Relaxed surfaces of LiNa3Si3B9 (R-3m)

Miller indices refer to the conventional cell with roughly a = 5.0 Å, c = 56.6 Å. A slab's termination, or an adsorbate's site, needn't be the most stable one. Unless it was free, the lattice is the bulk crystal's, which may come from another functional.

A (0001) slab (18 B, 2 Li, 6 Na and 6 Si atoms), relaxed in r2SCAN:
32
Lattice="4.9908 0 0 -2.4954 4.3221 0 0 0 32.0651" pbc="T T F"
Na 0 0 7.438
Si 0 2.881 8.965
Li 2.495 1.441 9.616
B 0 1.02 9.923
B -1.612 3.812 9.923
B 1.612 3.812 9.923
B 0.872 0.503 11.362
B 4.119 0.503 11.362
B 2.495 3.316 11.362
Si 2.495 1.441 12.196
Na 0 2.881 12.347
Na 0 0 14.167
Si 2.495 1.441 14.554
B -0.87 2.379 15.318
B 0.87 2.379 15.318
B 0 3.886 15.318
B 0 1.877 16.747
B -0.87 3.384 16.747
B 0.87 3.384 16.747
Si 0 0 17.511
Na 2.495 1.441 17.898
Na 0 2.881 19.719
Si 0 0 19.869
B 1.624 0.937 20.703
B 3.367 0.937 20.703
B 2.495 2.447 20.703
B 2.495 0.421 22.142
B 1.612 1.951 22.142
B 3.379 1.951 22.142
Li 0 0 22.449
Si 0 2.881 23.1
Na 2.495 1.441 24.627

A (10-11) slab (54 B, 6 Li, 18 Na and 18 Si atoms), relaxed in r2SCAN:
96
Lattice="4.9908 0 0 -2.4954 18.914 0 0 0 28.6008" pbc="T T F"
Li 2.495 13.589 7.58
B -0.001 13.634 7.973
Si 2.495 16.278 8.015
Na 0 17.922 8.014
B -0.869 15.069 8.567
B 0.868 15.069 8.567
Si 2.495 2.109 8.829
Na 0 10.948 8.813
Na 0 3.672 9.027
B 2.495 18.21 8.997
B 0.873 0.879 9.399
B 4.117 0.879 9.399
B -0.91 13.459 9.441
B 0.909 13.459 9.441
Si 0.001 6.821 9.6
B 2.496 4.094 9.984
B -0.001 14.779 10.062
B 1.625 5.724 10.155
B 3.368 5.724 10.155
Na 2.496 8.455 10.404
Si 2.495 12.389 10.351
B -1.617 18.375 10.485
B 1.617 18.374 10.485
Na 2.495 15.542 10.608
B 0 0.867 10.927
B 1.622 4.507 11.432
B 3.37 4.507 11.433
Na 2.495 1.804 11.47
Si 0 17.691 11.482
B 2.496 6.002 11.709
Li -0.001 12.923 11.794
Si -0.001 15.427 11.96
Li 0 6.487 12.353
B 2.495 13.152 12.371
Si 0.001 3.928 12.461
Si 0 1.665 12.786
B -1.624 14.595 12.891
B 1.622 14.595 12.891
Na 2.495 17.401 12.991
B 0 18.52 13.31
Na 2.495 10.586 13.402
Si 2.496 7.225 13.558
B 1.628 1.027 13.79
B 3.363 1.027 13.79
Na 2.496 3.88 13.859
B -1.608 13.179 13.944
B 1.607 13.179 13.944
B 0.001 4.942 14.222
B 2.495 14.631 14.379
B 0.888 6.393 14.657
B 4.104 6.393 14.657
Na -0.001 15.693 14.742
B -0.868 18.545 14.811
B 0.868 18.545 14.811
Si -0.001 12.347 15.043
Na 0 8.987 15.199
B 2.495 1.052 15.291
Na 0 2.171 15.61
B 0.873 4.978 15.71
B 4.119 4.978 15.71
Si 2.495 17.907 15.815
Si 2.495 15.644 16.14
B 0.001 6.421 16.23
Li 2.495 13.085 16.248
Si 2.496 4.146 16.64
Li 2.496 6.649 16.807
B -0.001 13.571 16.892
Si 2.496 1.881 17.119
Na 0 17.769 17.131
B -0.875 15.066 17.168
B 0.873 15.066 17.168
B 2.496 18.705 17.674
Na 0.001 4.031 17.993
B 0.878 1.198 18.115
B 4.113 1.198 18.115
Si 0.001 7.183 18.249
Na 0 11.118 18.197
B -0.872 13.849 18.446
B 0.87 13.849 18.446
B 2.496 4.793 18.539
B -0.001 15.478 18.617
Si 2.494 12.751 19.001
B 1.586 6.113 19.16
B 3.406 6.113 19.159
B -1.622 18.693 19.201
B 1.622 18.693 19.201
B 0 1.363 19.604
Na 2.495 15.901 19.574
Na 2.496 8.624 19.788
Si 0 17.463 19.772
B 1.628 4.503 20.034
B 3.364 4.503 20.034
Na 2.496 1.65 20.587
Si 0.001 3.295 20.586
B 2.496 5.939 20.628
Li 0.001 5.984 21.02

A (01-12) slab (54 B, 6 Li, 18 Na and 18 Si atoms), relaxed in r2SCAN with the first 40 atoms held:
96
Lattice="4.9908 0 0 0 19.0779 0 0 0 28.3821" pbc="T T F"
Li 2.495 11.22 11.683
Na 0 2.346 11.784
B 0 11.449 12.144
Si 2.495 13.763 12.071
Si 0 5.683 12.294
B 0 18.327 12.327
B 2.495 3.248 12.362
Si 2.495 16.093 12.427
Na 0 8.814 12.772
Na 2.495 0.323 12.932
B 0.871 12.794 12.872
B 4.12 12.794 12.872
B 1.613 4.596 13.07
B 3.378 4.596 13.07
B 0.883 11.218 13.655
B 4.108 11.218 13.655
Na 0 15.491 13.793
B 1.624 3.02 13.853
B 3.367 3.02 13.853
Na 2.495 7 13.953
Si 0 18.799 14.298
Si 2.495 10.131 14.431
B 0 12.566 14.363
B 2.495 16.565 14.398
B 2.495 4.365 14.581
Si 0 2.052 14.654
Na 2.495 13.468 14.941
Li 0 4.594 15.042
B 1.626 17.902 15.11
B 3.365 17.902 15.11
B 1.626 16.338 15.887
B 3.365 16.338 15.887
Li 0 10.567 15.955
Na 2.495 1.693 16.057
Si 0 13.11 16.344
B 2.495 10.796 16.416
B 0 2.595 16.634
Si 2.495 5.031 16.567
B 2.495 17.674 16.599
Si 0 15.44 16.7
Li 0 13.103 7.654
B 2.495 12.959 8.166
B 0 4.236 8.349
Na 0 1.029 8.537
Si 2.495 6.681 8.498
Na 2.495 9.755 8.474
Si 0 15.561 8.486
Na 2.495 16.946 8.725
B 1.581 14.225 8.826
B 3.41 14.225 8.826
B 0.966 5.441 8.919
B 4.025 5.441 8.919
B 1.532 12.315 9.363
B 3.458 12.315 9.363
B 0.906 3.717 9.628
B 4.084 3.717 9.628
Na 0 7.817 9.775
Si 2.495 0.365 9.93
Si 0 11.102 10.041
B 2.495 13.519 10.098
B 0 16.992 10.16
B 0 5.056 10.305
Si 2.495 2.691 10.353
B 0.867 18.471 10.736
B 4.124 18.471 10.736
Li 2.495 5.254 10.876
Na 0 14.39 10.952
B 0.872 16.979 11.653
B 4.119 16.979 11.653
Na 2.495 8.15 17.117
B 1.623 12.177 17.097
B 3.368 12.177 17.097
B 0.896 3.905 17.345
B 4.095 3.905 17.345
Na 0 18.762 17.362
Na 2.495 14.83 17.763
B 1.608 10.648 17.972
B 3.383 10.648 17.972
B 0.872 2.31 18.15
B 4.119 2.31 18.15
Si 0 9.432 18.393
Na 0 6.31 18.535
B 2.495 12.109 18.605
B 0 15.574 18.657
Si 2.495 17.923 18.697
B 0 3.7 18.83
Si 2.495 1.281 19.026
Li 2.495 3.849 19.146
B 0.936 16.809 19.442
B 4.055 16.809 19.442
Na 0 12.207 19.636
B 0.924 14.95 19.958
B 4.067 14.95 19.958
Si 2.495 13.653 20.137
B 0 16.163 20.625
Na 0 1.9 20.731

A (01-15) slab (54 B, 6 Li, 18 Na and 18 Si atoms), relaxed in r2SCAN:
96
Lattice="4.9908 0 0 2.4954 20.188 0 0 0 26.9197" pbc="T T F"
Na 4.991 16.275 7.251
B 4.99 2.956 7.791
Na 2.495 13.72 7.904
B 2.495 16.63 8.199
Si 2.495 5.247 8.372
B 0.981 3.971 8.614
B 4.009 3.971 8.614
Li 4.991 10.577 8.689
Si 4.991 18.99 8.657
Na 2.495 8.151 8.762
B 0.88 2.141 8.913
B 4.111 2.141 8.914
B 2.495 10.674 9.062
B 3.364 17.895 9.065
B 6.617 17.895 9.065
Si 2.495 1.031 9.334
Si 4.991 13.013 9.324
B 3.375 16.221 9.633
B 6.607 16.221 9.633
B 4.99 3.324 9.886
Na 4.99 6.081 10.036
B 1.621 11.899 9.951
B 3.37 11.899 9.951
Si 4.991 15.173 10.234
Li 2.495 3.371 10.458
B 1.604 10.201 10.476
B 3.387 10.201 10.476
B 2.495 17.43 10.526
Na 4.991 0.139 10.559
Si 4.991 9.005 11.032
B 2.495 1.062 11.434
B 2.495 11.394 11.401
Na 2.495 14.28 11.414
Na 4.991 18.228 11.417
Si 4.991 3.46 11.971
Na 4.991 12.165 12.12
B 4.991 15.222 12.271
B 1.608 2.223 12.424
B 3.383 2.223 12.425
Li 2.495 9.12 12.528
Si 2.495 17.43 12.595
B 1.623 0.519 12.847
B 3.368 0.519 12.847
B 4.991 9.248 13.089
Na 4.991 6.512 13.178
B 4.119 16.399 13.222
B 5.862 16.399 13.222
Si 2.495 19.612 13.434
Si 2.495 11.511 13.485
Na 2.495 4.423 13.742
B 4.119 14.724 13.697
B 5.862 14.724 13.697
B 2.495 1.687 13.831
B 4.118 10.416 14.073
B 5.863 10.415 14.073
Si 2.495 13.692 14.324
Li 4.991 1.814 14.392
B 4.103 8.712 14.495
B 5.878 8.711 14.496
B 4.991 15.901 14.648
Na 4.991 18.958 14.8
Si 2.495 7.474 14.948
B 4.991 9.873 15.485
Na 4.991 12.894 15.503
Na 2.495 16.843 15.505
B 2.495 19.728 15.519
Si 2.495 1.93 15.887
B 0.892 0.734 16.443
B 4.099 0.734 16.443
Na 2.495 10.795 16.361
B 2.496 13.692 16.393
Li 4.991 7.564 16.461
Si 4.991 15.95 16.686
Na 2.496 4.854 16.884
B 2.496 7.611 17.034
B 3.37 19.224 16.969
B 6.611 19.224 16.968
B 3.375 14.902 17.287
B 6.607 14.902 17.287
Si 4.991 9.903 17.586
Si 4.991 18.11 17.596
B 4.991 0.261 17.858
B 3.364 13.228 17.855
B 6.617 13.228 17.855
B 1.616 8.794 18.006
B 3.375 8.794 18.006
Li 2.495 0.357 18.231
Na 4.991 2.783 18.158
B 1.515 6.964 18.306
B 3.477 6.964 18.305
Si 4.991 12.133 18.262
Si 4.991 5.687 18.547
B 2.495 14.493 18.72
Na 2.495 17.403 19.015
B 2.496 7.979 19.129
Na 4.991 14.848 19.669

A (01-15) slab (54 B, 6 Li, 18 Na and 18 Si atoms), relaxed in r2SCAN:
96
Lattice="4.9908 0 0 2.4954 20.188 0 0 0 28.3341" pbc="T T F"
Na 4.99 4.185 7.312
Na 2.495 1.537 7.876
B 2.495 4.288 8.259
Si 4.99 0.456 9.093
Si 4.991 6.703 9.102
B 1.592 5.438 9.234
B 3.399 5.438 9.233
B 4.99 18.37 9.15
Na 4.99 9.667 9.395
Li 2.495 12.063 9.379
B 1.623 3.703 9.644
B 3.367 3.703 9.645
B 4.99 12.2 9.743
B 4.071 19.584 9.786
B 5.909 19.584 9.786
Si 4.991 2.571 10.123
Si 2.495 14.536 10.24
B 4.072 17.827 10.362
B 5.909 17.827 10.362
B 2.495 4.872 10.628
Na 2.495 7.612 10.613
B 4.122 13.418 10.656
B 5.859 13.418 10.656
Si 2.495 16.755 10.921
Li 4.99 4.89 11.144
B 4.113 11.719 11.181
B 5.868 11.719 11.181
B 4.99 19.065 11.177
Na 2.495 1.83 11.362
Si 2.495 10.538 11.701
Na 2.495 19.928 12.005
B 4.99 12.935 12.119
Na 4.991 15.798 12.09
B 4.991 2.663 12.183
Si 2.495 5.046 12.712
Na 2.496 13.644 12.922
B 2.495 16.731 12.996
B 0.887 3.818 13.182
B 4.103 3.818 13.182
Li 4.991 10.599 13.229
Si 4.991 18.98 13.253
B 0.872 2.111 13.587
B 4.118 2.111 13.587
Na 2.495 8.031 13.811
B 2.495 10.752 13.752
B 3.37 17.942 13.902
B 6.611 17.942 13.902
Si 2.495 0.985 14.134
Si 4.991 13.034 14.2
B 3.371 16.266 14.433
B 6.611 16.265 14.432
Na 4.991 5.988 14.523
B 4.991 3.267 14.583
B 1.623 11.909 14.747
B 3.368 11.909 14.747
Li 2.496 3.421 15.105
Si 4.991 15.227 15.081
B 1.608 10.201 15.152
B 3.383 10.201 15.152
B 2.495 17.477 15.338
Na 4.991 0.375 15.412
Si 4.991 8.973 15.622
B 2.496 1.084 16.215
B 2.496 11.356 16.151
Na 4.991 18.409 16.244
Na 2.496 14.28 16.329
Si 4.991 3.481 16.633
Na 4.991 12.189 16.972
B 1.618 2.3 17.153
B 3.373 2.3 17.153
Li 2.496 9.13 17.19
B 4.991 15.142 17.157
Si 2.496 17.452 17.414
B 1.627 0.601 17.678
B 3.365 0.601 17.678
Na 4.991 6.407 17.721
B 4.991 9.147 17.706
B 4.073 16.38 17.972
B 5.91 16.38 17.972
Si 2.496 19.672 18.094
Si 2.496 11.448 18.211
B 4.072 14.623 18.548
B 5.91 14.623 18.548
B 2.496 1.819 18.591
B 4.119 10.316 18.689
B 5.863 10.316 18.69
Na 2.496 4.352 18.939
Li 4.991 1.956 18.955
B 4.087 8.581 19.101
B 5.895 8.581 19.1
Si 2.496 7.316 19.232
Si 2.496 13.563 19.241
B 4.991 15.838 19.184
B 4.991 9.731 20.075
Na 4.991 12.482 20.458
Na 2.496 9.834 21.022

A (02-27) slab (90 B, 10 Li, 30 Na and 30 Si atoms), relaxed in r2SCAN with the first 65 atoms held:
160
Lattice="4.9908 0 0 2.4954 39.0431 0 0 0 26.8742" pbc="T T F"
Na 4.991 28.038 11.49
B 2.495 4.402 11.585
Si 2.495 23.042 11.645
B 4.121 19.783 11.746
B 5.86 19.783 11.746
B 3.378 32.262 11.656
B 6.603 32.262 11.656
Na 2.495 1.432 11.833
Si 4.991 6.83 11.785
Li 2.495 12.401 11.783
B 4.991 25.349 11.826
B 4.991 12.577 12.266
B 4.121 18.144 12.347
B 5.86 18.144 12.347
Li 2.495 25.526 12.31
Si 4.991 31.097 12.308
Na 2.495 36.495 12.26
B 1.613 5.664 12.437
B 3.378 5.664 12.437
Si 2.495 14.885 12.447
B 2.495 33.525 12.507
Na 4.991 9.889 12.603
B 1.624 4.012 13.043
B 3.367 4.012 13.043
Na 4.991 22.532 13.001
B 4.991 37.496 12.979
Si 4.991 0.684 13.124
B 4.12 13.835 13.137
B 5.862 13.835 13.137
Si 2.495 17.163 13.056
B 4.991 19.394 13.201
Na 4.991 34.358 13.18
Na 2.495 7.958 13.578
Si 4.991 2.962 13.733
B 0.883 12.183 13.743
B 4.108 12.183 13.743
B 2.495 23.365 13.673
B 4.121 38.746 13.833
B 5.86 38.746 13.833
B 2.495 5.269 13.914
Na 2.495 20.395 13.92
Si 4.991 25.793 13.873
Li 2.495 31.364 13.871
Na 4.991 16.415 14.348
Li 4.991 5.446 14.397
Si 2.495 11.017 14.396
B 4.991 31.541 14.354
B 4.121 37.107 14.435
B 5.86 37.107 14.435
B 1.613 24.628 14.525
B 3.378 24.628 14.525
Si 2.495 33.848 14.535
B 4.991 13.445 14.595
Na 4.991 28.852 14.69
Na 2.495 2.452 15.088
B 2.495 17.416 15.067
B 1.624 22.975 15.131
B 3.367 22.975 15.131
Si 2.495 36.126 15.144
Si 4.991 19.648 15.212
B 4.12 32.798 15.225
B 5.862 32.798 15.225
Na 2.495 14.278 15.268
B 4.991 38.357 15.289
Na 2.495 26.921 15.665
Na 4.991 2.824 7.503
B 4.991 5.891 7.713
Li 4.991 14.776 7.968
Si 2.495 8.31 8.131
B 0.961 7.035 8.411
B 4.03 7.035 8.411
Na 2.495 11.353 8.409
B 2.495 14.568 8.483
Na 2.495 34.773 8.587
Si 2.495 1.909 8.764
B 0.91 5.245 8.932
B 4.081 5.245 8.932
Si 4.991 17.125 9.056
B 2.495 38.739 9.061
B 1.58 15.756 9.274
B 3.411 15.756 9.274
Si 2.495 4.145 9.529
Na 4.991 9.297 9.503
B 0.913 0.962 9.605
B 4.078 0.962 9.605
B 1.527 13.799 9.599
B 3.464 13.799 9.599
B 4.991 6.496 9.744
Na 2.495 18.373 9.705
Na 4.991 21.552 9.669
B 4.991 24.687 9.775
Li 4.991 32.508 9.861
Si 2.495 27.065 10.033
Si 4.991 12.508 10.128
Na 2.495 30.057 10.175
B 2.495 32.627 10.2
Li 2.495 6.615 10.334
Si 4.991 34.989 10.291
B 3.429 38.292 10.3
B 6.552 38.292 10.3
B 2.495 14.912 10.462
B 4.022 25.829 10.452
B 5.959 25.829 10.452
Na 4.991 3.471 10.864
B 4.991 18.394 10.888
B 4.991 0.53 11.033
Si 2.495 20.804 11.046
B 4.093 24.078 11.021
B 5.889 24.078 11.021
B 3.372 33.918 11.028
B 6.61 33.918 11.028
Si 4.991 37.245 10.955
Na 4.991 15.656 11.392
B 4.991 3.158 15.766
Li 4.991 11.257 15.89
B 1.555 18.624 15.864
B 3.436 18.624 15.864
Si 4.991 21.91 15.874
B 4.107 31.18 15.898
B 5.874 31.18 15.898
Si 2.495 5.562 15.978
B 2.495 24.26 15.962
Si 2.495 29.934 16.143
Na 4.991 35.357 16.124
Na 4.991 0.245 16.177
Li 4.991 24.38 16.311
B 2.495 11.381 16.441
B 1.595 16.901 16.512
B 3.396 16.901 16.512
B 0.888 4.394 16.619
B 4.103 4.394 16.619
Si 4.991 13.74 16.637
Na 2.495 8.569 16.716
B 4.991 32.554 16.706
B 2.495 18.16 17.087
B 2.495 35.999 17.104
B 0.872 2.729 17.247
B 4.118 2.729 17.247
B 1.589 12.652 17.237
B 3.401 12.652 17.237
Si 4.991 15.979 17.361
Si 4.991 38.32 17.409
Na 2.495 22.04 17.549
Na 2.495 32.562 17.694
B 1.525 10.875 17.782
B 3.466 10.875 17.782
Si 2.495 1.63 18.003
B 3.434 37.134 18.022
B 6.547 37.134 18.022
B 4.991 4.032 18.086
Na 4.991 6.605 18.153
Si 4.991 9.626 18.167
B 3.416 35.236 18.329
B 6.565 35.236 18.329
Li 2.495 4.153 18.431
Si 4.991 33.932 18.374
B 2.495 12.017 18.462
Na 2.495 15.099 18.629
B 2.495 36.371 19.129
Na 4.991 2.07 19.786

A (02-21) slab (90 B, 10 Li, 30 Na and 30 Si atoms), relaxed in r2SCAN with the first 70 atoms held:
160
Lattice="4.9908 0 0 -2.4954 37.7457 0 0 0 27.965" pbc="T T F"
B 0.883 5.907 11.698
B 4.108 5.907 11.698
B 0 17.95 11.663
Li 2.495 31.122 11.729
Si 2.495 33.692 11.827
Si 2.495 36.048 11.917
Na 0 1.646 12.045
B 2.495 13.973 12.081
B -0.87 19.358 12.219
B 0.87 19.358 12.219
B 0 31.402 12.161
Na 0 8.396 12.303
Si 0 11.56 12.424
Na 0 14.934 12.552
B 0.871 4.43 12.655
B 4.12 4.43 12.655
B -0.871 32.821 12.732
B 0.871 32.821 12.732
Na 0 22.317 12.834
Si 0 25.69 12.963
Na 0 28.854 13.084
B 0 5.849 13.225
B -0.87 17.892 13.168
B 0.87 17.892 13.168
B 2.495 23.278 13.306
Na 0 35.605 13.342
Si 2.495 1.203 13.47
Si 2.495 3.559 13.56
Li 2.495 6.128 13.658
B 0 19.301 13.724
B -0.883 31.343 13.689
B 0.883 31.343 13.689
B 2.495 36.74 13.822
Li 2.495 12.167 13.888
B -1.613 24.698 13.857
B 1.613 24.698 13.857
Si 2.495 14.737 13.987
Si 2.495 17.093 14.077
Na 2.495 20.437 14.204
B 0 32.763 14.24
B 0 12.446 14.321
B 0.87 0.403 14.378
B 4.121 0.403 14.378
Na 2.495 27.187 14.462
Si 2.495 30.351 14.583
Na 2.495 33.724 14.712
B 1.624 23.22 14.814
B 3.367 23.22 14.814
B -0.871 13.865 14.892
B 0.871 13.865 14.892
Na 0 3.362 14.994
Si 0 6.735 15.123
Na 0 9.899 15.244
B -1.626 36.683 15.327
B 1.626 36.683 15.327
B 2.495 24.639 15.385
B 2.495 4.323 15.466
Na 0 16.649 15.501
Si 0 19.993 15.629
Si 0 22.349 15.719
B 0.883 12.388 15.849
B 4.108 12.388 15.849
Li 0 24.919 15.817
B 0 0.346 15.884
B 1.613 5.742 16.017
B 3.378 5.742 16.017
B 2.495 17.785 15.982
Li 0 30.957 16.048
Si 0 33.527 16.146
Si 0 35.883 16.236
Li 0 32.612 7.477
B 2.495 32.504 8.036
Si 0 35.119 8.035
Na 2.495 36.644 8.344
B -1.585 33.841 8.548
B 1.585 33.841 8.548
Na 2.495 29.346 8.683
Si 2.495 26.297 9.084
B 0 23.844 9.215
Si 0 1.724 9.327
B -1.525 31.991 9.287
B 1.525 31.991 9.287
B 0 36.772 9.493
B -0.964 25.109 9.641
B 0.964 25.109 9.641
Li 0 13.265 9.663
Na 0 20.531 9.755
B 2.495 33.259 9.89
B 1.615 0.55 9.97
B 3.376 0.55 9.97
Si 0 15.839 10.021
Si 0 30.851 10.095
Na 2.495 3.556 10.219
B 2.495 13.175 10.232
Na 0 27.571 10.18
B -0.908 23.472 10.539
B 0.908 23.472 10.539
Na 0 34.209 10.63
B 1.601 14.551 10.669
B 3.39 14.551 10.669
Na 2.495 17.334 10.739
Na 2.495 10.135 10.916
B -0.867 36.851 11.007
B 0.867 36.851 11.007
Si 2.495 7.044 11.135
B 0 24.874 11.061
B 0 4.455 11.193
Si 2.495 20.186 11.248
Si 2.495 22.535 11.369
B 2.495 0.531 11.504
B 1.505 12.724 11.506
B 3.486 12.724 11.506
Li 2.495 25.138 11.577
Si 2.495 11.256 16.425
B 0 13.858 16.355
Na 2.495 1.534 16.518
B 1.626 19.188 16.519
B 3.364 19.188 16.519
B 2.495 31.289 16.514
Na 2.495 21.837 16.907
B 1.62 4.237 16.999
B 3.371 4.237 16.999
Na 2.495 8.247 16.963
B -1.618 32.706 17.027
B 1.618 32.706 17.027
Na 2.495 14.744 17.38
Na 2.495 35.406 17.371
B 2.495 5.689 17.524
B 1.62 17.733 17.537
B 3.37 17.733 17.537
Si 2.495 25.212 17.454
Na 2.495 28.743 17.528
B 0 22.803 17.651
Li 0 5.86 17.827
Si 0 0.845 17.931
Si 0 3.308 17.989
B 2.495 19.26 18.03
B -1.611 31.279 18.065
B 1.611 31.279 18.065
Si 0 16.568 18.203
B 0 36.249 18.166
B -0.964 24.074 18.263
B 0.964 24.074 18.263
B 2.495 32.811 18.533
Si 0 30.092 18.588
Na 0 26.836 18.821
B -0.937 37.569 18.8
B 0.937 37.569 18.8
B -0.911 22.212 18.991
B 0.911 22.212 18.991
Na 0 19.388 19.191
Si 2.495 20.925 19.49
B 0 23.545 19.513
B -0.923 35.784 19.533
B 0.923 35.784 19.533
Na 2.495 4.11 19.612
Na 0 32.993 19.557
Si 2.495 34.522 19.867
Li 2.495 23.451 20.055
B 0 37.069 20.05

A (01-18) slab (54 B, 6 Li, 18 Na and 18 Si atoms), relaxed in r2SCAN:
96
Lattice="4.9908 0 0 0 22.1022 0 0 0 26.4205" pbc="T T F"
Li 0 4.429 7.567
Na 2.495 1.873 7.716
Na 0 16.925 7.793
Na 2.495 14.245 7.858
B 2.495 4.505 7.978
B 2.495 10.718 8.496
B 2.495 16.882 8.726
Si 0 6.755 8.857
Si 0 12.968 8.853
B 1.628 5.586 9.065
B 3.363 5.586 9.065
B 1.615 3.832 9.326
B 3.376 3.832 9.326
B 1.576 11.799 9.339
B 3.414 11.799 9.339
Si 0 2.584 9.623
B 1.576 9.967 9.591
B 3.415 9.967 9.591
Si 0 8.809 9.949
B 1.592 17.838 9.891
B 3.399 17.838 9.891
B 1.625 16.059 9.988
B 3.366 16.059 9.988
Si 0 19.107 9.995
Si 0 14.861 10.252
B 2.495 4.874 10.442
B 2.495 11.039 10.614
Na 2.495 7.667 10.932
Na 0 21.931 10.954
Li 2.495 2.382 11.19
B 2.495 17.036 11.166
Na 2.495 13.913 11.342
Na 0 5.414 11.354
Na 0 11.732 11.582
Na 2.495 19.726 11.633
B 0 2.421 11.668
Li 0 16.962 11.704
B 0 8.417 11.99
B 0 14.57 12.291
Si 2.495 4.594 12.512
Si 2.495 10.58 12.638
B 0.873 3.383 12.849
B 4.118 3.383 12.849
B 0.886 1.625 12.939
B 4.105 1.625 12.939
B 0.874 9.45 13.095
B 4.116 9.45 13.095
Si 2.495 0.338 13.172
Si 2.495 16.82 13.248
B 0.874 7.708 13.325
B 4.116 7.708 13.325
B 0.886 15.533 13.482
B 4.105 15.533 13.482
B 0.873 13.775 13.571
B 4.118 13.775 13.571
Si 2.495 6.578 13.783
Si 2.495 12.564 13.909
B 0 2.588 14.129
B 0 8.741 14.43
Li 0 0.196 14.717
Na 0 5.426 14.838
B 0 14.737 14.752
Na 2.495 19.534 14.787
Na 2.495 3.245 15.078
Na 0 11.744 15.067
Li 2.495 14.776 15.23
B 2.495 0.122 15.254
Na 2.495 9.491 15.489
Na 0 17.329 15.466
B 2.495 6.119 15.806
B 2.495 12.284 15.978
Si 0 2.297 16.169
B 1.625 1.099 16.432
B 3.366 1.099 16.432
Si 0 20.153 16.425
Si 0 8.349 16.471
B 1.592 21.422 16.53
B 3.399 21.422 16.53
B 1.576 7.191 16.829
B 3.415 7.191 16.829
Si 0 14.574 16.798
B 1.576 5.359 17.081
B 3.414 5.359 17.081
B 1.615 13.326 17.095
B 3.376 13.326 17.095
B 1.628 11.572 17.355
B 3.363 11.572 17.355
Si 0 4.19 17.568
Si 0 10.403 17.563
B 2.495 0.276 17.694
B 2.495 6.44 17.924
B 2.495 12.653 18.443
Na 0 0.233 18.628
Na 2.495 2.913 18.562
Na 2.495 15.285 18.705
Li 0 12.729 18.853

A (01-18) slab (54 B, 6 Li, 18 Na and 18 Si atoms), relaxed in r2SCAN:
96
Lattice="4.9908 0 0 0 22.1022 0 0 0 26.4205" pbc="T T F"
Na 2.495 7.008 6.943
Li 0 4.466 7.631
Na 2.495 1.887 7.765
Na 2.495 14.166 7.886
B 2.495 4.531 7.998
B 2.495 10.697 8.504
Si 0 6.817 8.65
Si 0 12.943 8.81
B 2.495 17.021 8.994
B 1.62 5.604 9.096
B 3.37 5.604 9.096
B 1.61 3.86 9.337
B 3.381 3.86 9.337
B 1.582 11.79 9.345
B 3.409 11.79 9.345
Si 0 2.593 9.636
B 1.558 9.956 9.592
B 3.433 9.956 9.592
Si 0 8.767 9.958
B 1.599 16.045 9.988
B 3.391 16.045 9.988
B 1.521 17.897 9.985
B 3.47 17.897 9.985
Si 0 19.192 10.02
Si 0 14.84 10.228
B 2.495 4.881 10.454
B 2.495 11.014 10.612
Na 2.495 7.676 10.946
Na 0 21.994 10.957
B 2.495 17.046 11.133
Li 2.495 2.463 11.185
Na 0 5.5 11.282
Na 2.495 13.839 11.328
Na 0 11.677 11.573
B 0 2.447 11.683
Li 0 16.961 11.742
Na 2.495 19.764 11.696
B 0 8.423 11.983
B 0 14.549 12.271
Si 2.495 4.619 12.52
Si 2.495 10.558 12.639
B 0.87 3.417 12.868
B 4.121 3.417 12.868
B 0.885 1.66 12.96
B 4.106 1.66 12.96
B 0.87 9.446 13.099
B 4.121 9.446 13.099
Si 2.495 0.38 13.201
Si 2.495 16.778 13.219
B 0.87 7.712 13.321
B 4.121 7.712 13.321
B 0.885 15.498 13.461
B 4.106 15.498 13.461
B 0.87 13.741 13.552
B 4.121 13.741 13.552
Si 2.495 6.6 13.782
Si 2.495 12.539 13.901
B 0 2.609 14.149
B 0 8.735 14.438
Li 0 0.197 14.678
B 0 14.711 14.738
Na 2.495 19.496 14.725
Na 0 5.481 14.847
Na 2.495 3.319 15.093
Na 0 11.658 15.138
Li 2.495 14.695 15.236
B 2.495 0.112 15.288
Na 2.495 9.482 15.475
Na 0 17.266 15.464
B 2.495 6.144 15.808
B 2.495 12.277 15.967
Si 0 2.318 16.192
B 1.599 1.113 16.432
B 3.391 1.113 16.432
Si 0 20.068 16.401
B 1.521 21.364 16.435
B 3.47 21.364 16.435
Si 0 8.391 16.463
B 1.558 7.202 16.828
B 3.433 7.202 16.828
Si 0 14.565 16.785
B 1.582 5.368 17.075
B 3.409 5.368 17.075
B 1.61 13.298 17.084
B 3.381 13.298 17.084
B 1.62 11.554 17.325
B 3.37 11.554 17.325
B 2.495 0.137 17.426
Si 0 4.215 17.61
Si 0 10.341 17.771
B 2.495 6.461 17.917
B 2.495 12.627 18.423
Na 2.495 2.992 18.534
Na 2.495 15.271 18.655
Li 0 12.692 18.789
Na 2.495 10.15 19.478
